Relaxed structures: P42/mnm SnO2(101) on Pmc21 ScAlN2(100) [wurtzite (11-20)]

1 cell of SnO2(101) on 1 of ScAlN2(100), with [010] along [001]; the film is strained by +3.8% and +3.2% in the plane and −2.6% along its normal. The learned potential PET-MAD placed the film on the substrate, for up to three pairs of terminations. DFT then relaxed up to 6 Å on each side of the interface, with the rest of the substrate held and the rest of the film rigid, and the same atoms of each slab alone.

The interface (12 Al, 24 N, 28 O, 12 Sc and 14 Sn atoms), relaxed in r2SCAN+rVV10:
90
Lattice="4.9339 0 0 0 5.9155 0 0 0 50.4" pbc="T T F"
Sc 2.434 1.011 6.908
Sc 4.901 4.91 6.91
N 4.542 0.983 7.044
N 2.078 4.938 7.044
N 1.951 2.125 8.546
N 4.422 3.794 8.546
Al 0.052 1.985 8.588
Al 2.521 3.933 8.588
Sc 2.454 1.039 10.249
N 4.621 1.086 10.275
N 2.154 4.832 10.275
Sc 4.924 4.878 10.251
Al 0.092 2.013 11.913
N 1.97 2.132 11.913
N 4.437 3.784 11.913
Al 2.559 3.903 11.913
Sc 2.464 1.038 13.574
N 4.626 1.085 13.574
N 2.159 4.83 13.574
Sc 4.931 4.878 13.574
Al 0.092 2.013 15.234
N 1.97 2.132 15.234
N 4.437 3.784 15.234
Al 2.559 3.903 15.234
Sc 2.464 1.038 16.895
N 4.626 1.085 16.895
N 2.159 4.83 16.895
Sc 4.931 4.878 16.895
Al 0.092 2.013 18.556
N 1.97 2.132 18.556
N 4.437 3.784 18.556
Al 2.559 3.903 18.556
Sc 2.464 1.038 20.217
N 4.626 1.085 20.217
N 2.159 4.83 20.217
Sc 4.931 4.878 20.217
Al 0.092 2.017 21.858
N 1.979 2.104 21.908
N 4.443 3.794 21.879
Al 2.562 3.881 21.855
N 4.576 1.094 23.458
N 2.154 4.811 23.513
Sc 4.924 4.899 23.536
Sc 2.446 0.992 23.598
Al 4.888 1.958 25.125
Al 2.58 3.822 25.06
N 1.81 2.08 25.238
N 4.491 3.807 25.184
O 4.038 0.856 26.303
O 2.569 4.112 26.812
Sn 4.527 4.932 27.133
Sn 2.126 2.066 27.277
O 1.224 0.268 27.918
O 0.411 3.125 27.92
O 3.038 1.872 29.043
O 3.753 4.895 29.065
Sn 2.124 0.12 29.761
Sn 4.582 3.12 29.794
O 0.602 1.388 30.544
O 1.213 4.317 30.525
O 3.621 2.939 31.579
O 3.086 5.897 31.579
Sn 4.588 1.254 32.359
Sn 2.12 4.211 32.36
O 1.153 2.525 33.14
O 0.619 5.483 33.14
O 3.621 1.09 34.166
O 3.086 4.048 34.167
Sn 2.12 2.362 34.947
Sn 4.588 5.32 34.947
O 1.153 0.675 35.728
O 0.619 3.633 35.727
O 3.086 2.198 36.754
O 3.621 5.156 36.754
Sn 2.12 0.512 37.535
Sn 4.588 3.471 37.535
O 0.619 1.784 38.315
O 1.153 4.742 38.315
O 3.082 0.371 39.343
O 3.626 3.328 39.343
Sn 4.553 1.635 40.125
Sn 2.157 4.592 40.125
O 1.15 2.901 40.804
O 0.625 5.858 40.802
O 3.632 1.454 42
O 3.077 4.414 42
Sn 1.914 2.671 42.66
Sn 4.798 5.628 42.658
O 1.157 1.04 43.493
O 0.617 3.997 43.49

The strained slab of P42/mnm SnO2(101) alone (28 O and 14 Sn atoms), relaxed in r2SCAN+rVV10:
42
Lattice="4.9339 0 0 0 5.9155 0 0 0 30.24" pbc="T T F"
O 3.625 0.71 6.582
O 3.084 3.668 6.582
Sn 2.331 2.038 7.412
Sn 4.379 4.996 7.412
O 1.17 0.304 8.066
O 0.606 3.262 8.066
O 3.092 1.823 9.261
O 3.618 4.781 9.261
Sn 2.086 0.126 9.946
Sn 4.623 3.084 9.946
O 0.616 1.387 10.722
O 1.159 4.344 10.722
O 3.622 2.935 11.752
O 3.087 5.893 11.752
Sn 4.589 1.25 12.532
Sn 2.121 4.207 12.533
O 1.154 2.52 13.313
O 0.62 5.478 13.312
O 3.622 1.085 14.339
O 3.087 4.043 14.34
Sn 2.121 2.357 15.12
Sn 4.589 5.316 15.12
O 1.154 0.671 15.901
O 0.62 3.629 15.9
O 3.087 2.194 16.927
O 3.622 5.152 16.927
Sn 2.121 0.508 17.708
Sn 4.589 3.467 17.708
O 0.62 1.779 18.488
O 1.154 4.737 18.488
O 3.083 0.367 19.516
O 3.627 3.324 19.516
Sn 4.554 1.631 20.298
Sn 2.158 4.588 20.298
O 1.151 2.897 20.977
O 0.626 5.854 20.975
O 3.633 1.45 22.173
O 3.077 4.41 22.173
Sn 1.915 2.667 22.833
Sn 4.799 5.624 22.831
O 1.158 1.036 23.666
O 0.618 3.992 23.663

The interface (12 Al, 24 N, 28 O, 12 Sc and 14 Sn atoms), relaxed in r2SCAN+rVV10:
90
Lattice="4.9339 0 0 0 5.9155 0 0 0 50.4" pbc="T T F"
N 1.918 2.082 6.928
N 4.385 3.836 6.928
Al 0.166 2.229 7.237
Al 2.633 3.689 7.237
Sc 2.455 1.004 8.545
Sc 4.923 4.914 8.546
N 4.599 1.103 8.632
N 2.132 4.816 8.632
N 1.971 2.114 10.235
N 4.437 3.802 10.234
Al 0.088 2.025 10.286
Al 2.554 3.891 10.285
Sc 2.464 1.038 11.913
N 4.626 1.085 11.913
N 2.159 4.83 11.913
Sc 4.931 4.878 11.913
Al 0.092 2.013 13.574
N 1.97 2.132 13.574
N 4.437 3.784 13.574
Al 2.559 3.903 13.574
Sc 2.464 1.038 15.235
N 4.626 1.085 15.235
N 2.159 4.83 15.235
Sc 4.931 4.878 15.235
Al 0.092 2.013 16.896
N 1.97 2.132 16.896
N 4.437 3.784 16.896
Al 2.559 3.903 16.896
Sc 2.464 1.038 18.557
N 4.626 1.085 18.557
N 2.159 4.83 18.557
Sc 4.931 4.878 18.557
Al 0.092 2.013 20.218
N 1.97 2.132 20.218
N 4.437 3.784 20.218
Al 2.559 3.903 20.218
Sc 2.456 1.029 21.88
N 4.602 1.092 21.866
N 2.164 4.827 21.875
Sc 0.003 4.891 21.873
Al 0.04 2.036 23.518
N 1.92 2.1 23.549
N 4.487 3.819 23.526
Al 2.588 3.855 23.497
N 4.367 1.101 25.088
N 2.5 4.778 25.136
Sc 2.306 1.004 25.225
Sc 4.671 4.853 25.306
O 0.491 3.364 26.537
O 1.225 0.303 26.812
Sn 4.667 1.608 27.186
Sn 2.124 4.445 27.211
O 2.935 2.589 27.812
O 3.766 5.577 27.837
O 0.467 1.44 29.094
O 1.26 4.309 29.063
Sn 4.606 5.534 29.733
Sn 2.11 2.562 29.764
O 3.026 0.828 30.488
O 3.662 3.798 30.486
O 1.144 2.41 31.553
O 0.609 5.367 31.553
Sn 2.111 0.725 32.334
Sn 4.577 3.682 32.334
O 3.61 1.995 33.114
O 3.076 4.953 33.114
O 1.144 0.56 34.141
O 0.609 3.518 34.141
Sn 4.577 1.832 34.922
Sn 2.111 4.791 34.921
O 3.61 0.146 35.702
O 3.076 3.104 35.702
O 0.609 1.669 36.729
O 1.144 4.626 36.728
Sn 2.111 2.941 37.509
Sn 4.577 5.898 37.509
O 3.076 1.254 38.289
O 3.61 4.212 38.29
O 1.149 2.799 39.317
O 0.605 5.757 39.318
Sn 2.075 1.105 40.099
Sn 4.614 4.062 40.099
O 3.607 2.372 40.779
O 3.082 5.329 40.777
O 1.155 0.924 41.974
O 0.599 3.885 41.975
Sn 4.37 2.141 42.634
Sn 2.321 5.099 42.633
O 3.614 0.511 43.467
O 3.073 3.467 43.464
